Ta6MoFe (Pmmm)

This crystal was derived from Ta6CrFe (I4/mmm; itself a constructed crystal) by rearranging the Cr and Fe atoms into a pattern of space group Pmmm, then replacing Cr by Mo.

Structure relaxed by PBEsol in the program VASP. Relaxed separately: the machine-learned potential PET-OMat-S.

Computing times, on virtual CPUs of a shared AMD EPYC server
Method | k-points | One run
PBEsol (VASP) | 12×6×6 | not given
r2SCAN (VASP) | 12×6×6 | not given
PET-OMat-S | n/a | under 1 s on 1 CPU
PBEsol+DMFT (w2dynamics) | 12×6×6 | 20 min on 8 CPUs
One run is the wall time to compute the 8-atom cell from scratch, at fixed geometry with those k-points, plus any analysis of its bands, orbitals and charges, which differs between methods. DMFT's k-points and times are for primitive cells, which can have fewer atoms, and one run covers its bands and all the iterations of its loop.

The density of states is a broadened average over interpolated bands, and can be 20% or more from the value at the Fermi level itself. The spins were started parallel, and another order may lie lower.

The crystal is orthorhombic (Pmmm). Its primitive cell in POSCAR format:
Ta6MoFe
1.0
2.2531 2.2531 0
-4.4646 4.4646 0
0 0 6.5133
Mo Fe Ta
1 1 6
Direct
0 0 0
0 0.5 0
0 0 0.5
0 0.5 0.5
0.5 0.7459 0.2363
0.5 0.2541 0.2363
0.5 0.7459 0.7637
0.5 0.2541 0.7637

Property | Method and value
Formation energy (eV/atom) | PBEsol gives −0.096, PET-OMat-S gives −0.086
Spin moment per atom (μB) | PBEsol gives 0.02
Volume per atom (Å³) | PBEsol gives 16.38, PET-OMat-S gives 16.97
Bulk modulus (GPa) | PET-OMat-S gives 201
Density of states at E_F (states/eV per atom) | PBEsol gives 0.70

It has no band gap in PBEsol. Dynamical mean-field theory (PBEsol+DMFT in w2dynamics; U = 6.6 eV and J = 0.82 eV on Fe d; U = 3.2 eV and J = 0.53 eV on Mo d) describes the paramagnet at 600 K. Such results depend on U and J. The paramagnet is a Fermi liquid. It has a mass enhancement of 1.1 and no large unscreened d moment.

At 0 K, PET-OMat-S finds no imaginary vibration in a supercell of 16 atoms.